Relaxed structures: I4/mmm In(110) on Pm-3m PdCu3(100)

5 cells of In(110) on 4 of PdCu3(100), with [1-13] along [010]; the film is strained by −0.9% and −1.8% in the plane and +3.2% along its normal. The learned potential PET-MAD placed the film on the substrate, for up to three pairs of terminations. DFT then relaxed up to 6 Å on each side of the interface, with the rest of the substrate held and the rest of the film rigid, and the same atoms of each slab alone.

The interface (Cu48In25Pd16), relaxed in r2SCAN+rVV10:
89
Lattice="7.3305 0 0 0 7.3305 0 0 0 38.4" pbc="T T F"
Cu 3.66 1.832 7.073
Cu 7.326 1.832 7.073
Cu 1.829 3.663 7.073
Cu 5.494 3.663 7.073
Cu 3.66 5.497 7.073
Cu 7.326 5.497 7.073
Cu 1.829 7.328 7.073
Cu 5.494 7.328 7.073
Cu 1.828 1.832 8.847
Cu 5.494 1.832 8.847
Pd 3.662 3.664 8.838
Pd 7.327 3.664 8.838
Cu 1.828 5.497 8.847
Cu 5.494 5.497 8.847
Pd 3.662 7.33 8.838
Pd 7.327 7.33 8.838
Cu 3.656 1.832 10.667
Cu 7.322 1.832 10.667
Cu 1.83 3.663 10.667
Cu 5.495 3.663 10.667
Cu 3.656 5.497 10.667
Cu 7.322 5.497 10.667
Cu 1.83 7.329 10.667
Cu 5.495 7.329 10.667
Pd 0 0 12.471
Pd 3.665 0 12.471
Cu 1.833 1.833 12.471
Cu 5.498 1.833 12.471
Pd 0 3.665 12.471
Pd 3.665 3.665 12.471
Cu 1.833 5.498 12.471
Cu 5.498 5.498 12.471
Cu 1.833 0 14.304
Cu 5.498 0 14.304
Cu 0 1.833 14.304
Cu 3.665 1.833 14.304
Cu 1.833 3.665 14.304
Cu 5.498 3.665 14.304
Cu 0 5.498 14.304
Cu 3.665 5.498 14.304
Cu 1.833 1.836 16.128
Cu 5.497 1.835 16.127
Pd 3.674 3.678 16.129
Pd 7.321 3.678 16.129
Cu 1.833 5.506 16.126
Cu 5.497 5.504 16.133
Pd 3.672 7.325 16.132
Pd 7.321 7.325 16.131
Cu 3.693 1.83 17.924
Cu 7.302 1.829 17.92
Cu 1.835 3.711 17.909
Cu 1.834 7.317 17.934
Cu 5.494 3.695 17.97
Cu 3.691 5.515 17.987
Cu 7.304 5.514 17.982
Cu 5.495 7.307 17.996
Cu 1.837 1.897 19.48
Cu 5.493 1.818 19.627
Cu 1.831 5.479 19.634
Pd 0.007 3.632 19.841
Cu 5.498 5.534 19.819
Pd 0.082 0.059 19.919
Pd 3.583 0.054 19.937
Pd 3.657 3.643 19.86
In 0.313 5.408 21.847
In 5.533 0.303 21.854
In 1.824 1.307 21.931
In 5.489 3.29 21.857
In 3.328 5.453 21.88
In 2.671 3.461 24.204
In 7.048 2.129 24.333
In 4.051 0.651 24.497
In 5.579 5.141 24.49
In 1.237 6.492 24.516
In 6.165 0.377 27.146
In 1.767 1.843 27.146
In 4.699 3.309 27.146
In 0.301 4.776 27.146
In 3.233 6.242 27.146
In 3.967 1.103 29.519
In 6.899 2.569 29.519
In 2.501 4.035 29.519
In 5.433 5.501 29.519
In 1.034 6.968 29.519
In 6.166 0.375 31.908
In 1.768 1.841 31.908
In 4.7 3.307 31.908
In 0.302 4.774 31.908
In 3.234 6.24 31.908

The strained slab of I4/mmm In(110) alone (In25), relaxed in r2SCAN+rVV10:
25
Lattice="7.3305 0 0 0 7.3305 0 0 0 23.04" pbc="T T F"
In 6.26 0.14 6.43
In 1.862 1.607 6.43
In 4.794 3.073 6.43
In 0.395 4.539 6.43
In 3.328 6.005 6.43
In 4.061 0.873 8.926
In 6.993 2.339 8.926
In 2.595 3.805 8.926
In 5.527 5.271 8.926
In 1.129 6.737 8.926
In 6.261 0.141 11.52
In 1.863 1.607 11.52
In 4.795 3.073 11.52
In 0.397 4.54 11.52
In 3.329 6.006 11.52
In 4.062 0.867 13.892
In 6.995 2.333 13.892
In 2.596 3.799 13.892
In 5.528 5.265 13.892
In 1.13 6.732 13.892
In 6.262 0.139 16.281
In 1.863 1.605 16.281
In 4.796 3.071 16.281
In 0.397 4.538 16.281
In 3.33 6.004 16.281

The interface (Cu48In25Pd16), relaxed in r2SCAN+rVV10:
89
Lattice="7.3305 0 0 0 7.3305 0 0 0 38.4" pbc="T T F"
Pd 3.663 3.664 7.006
Pd 7.328 3.664 7.006
Pd 3.663 7.33 7.006
Pd 7.328 7.33 7.006
Cu 1.832 1.83 7.168
Cu 5.497 1.83 7.168
Cu 1.832 5.496 7.168
Cu 5.497 5.496 7.168
Cu 0.002 1.832 8.848
Cu 3.667 1.832 8.848
Cu 1.831 3.663 8.848
Cu 5.496 3.663 8.848
Cu 0.002 5.497 8.848
Cu 3.667 5.497 8.848
Cu 1.831 7.328 8.848
Cu 5.496 7.328 8.848
Pd 0 -0.001 10.67
Pd 3.665 -0.001 10.67
Cu 1.831 1.832 10.675
Cu 5.497 1.832 10.675
Pd 0 3.665 10.67
Pd 3.665 3.665 10.67
Cu 1.831 5.497 10.675
Cu 5.497 5.497 10.675
Cu 1.833 0 12.476
Cu 5.498 0 12.476
Cu 0 1.833 12.476
Cu 3.665 1.833 12.476
Cu 1.833 3.665 12.476
Cu 5.498 3.665 12.476
Cu 0 5.498 12.476
Cu 3.665 5.498 12.476
Pd 0 0 14.309
Pd 3.665 0 14.309
Cu 1.833 1.833 14.309
Cu 5.498 1.833 14.309
Pd 0 3.665 14.309
Pd 3.665 3.665 14.309
Cu 1.833 5.498 14.309
Cu 5.498 5.498 14.309
Cu 3.669 1.832 16.138
Cu 7.325 1.832 16.139
Cu 1.833 3.67 16.138
Cu 5.498 3.671 16.128
Cu 3.67 5.498 16.128
Cu 7.326 5.499 16.128
Cu 1.833 7.326 16.138
Cu 5.497 7.326 16.128
Cu 1.833 1.833 17.919
Cu 5.498 1.833 17.942
Cu 1.833 5.498 17.941
Pd 3.689 3.685 17.964
Pd 7.31 3.687 17.963
Cu 5.498 5.498 17.983
Pd 3.686 7.308 17.966
Pd 7.309 7.311 17.965
Cu 3.685 1.834 19.717
Cu 7.309 1.829 19.718
Cu 1.829 3.687 19.713
Cu 1.835 7.311 19.721
Cu 5.494 0.018 19.858
Cu 5.504 3.646 19.856
Cu 0.018 5.503 19.855
Cu 3.646 5.494 19.858
In 0.285 0.246 21.82
In 3.42 0.296 21.821
In 0.249 3.384 21.811
In 3.37 3.417 21.811
In 5.488 5.491 21.943
In 1.736 1.878 24.326
In 5.928 0.42 24.437
In 4.854 3.311 24.504
In 0.277 4.994 24.472
In 3.163 6.073 24.478
In 3.945 1.148 27.123
In 6.877 2.614 27.123
In 2.479 4.08 27.123
In 5.411 5.546 27.123
In 1.013 7.012 27.123
In 6.144 0.408 29.496
In 1.746 1.874 29.496
In 4.678 3.34 29.496
In 0.28 4.806 29.496
In 3.212 6.272 29.496
In 3.946 1.146 31.885
In 6.878 2.612 31.885
In 2.479 4.078 31.885
In 5.412 5.544 31.885
In 1.013 7.01 31.885
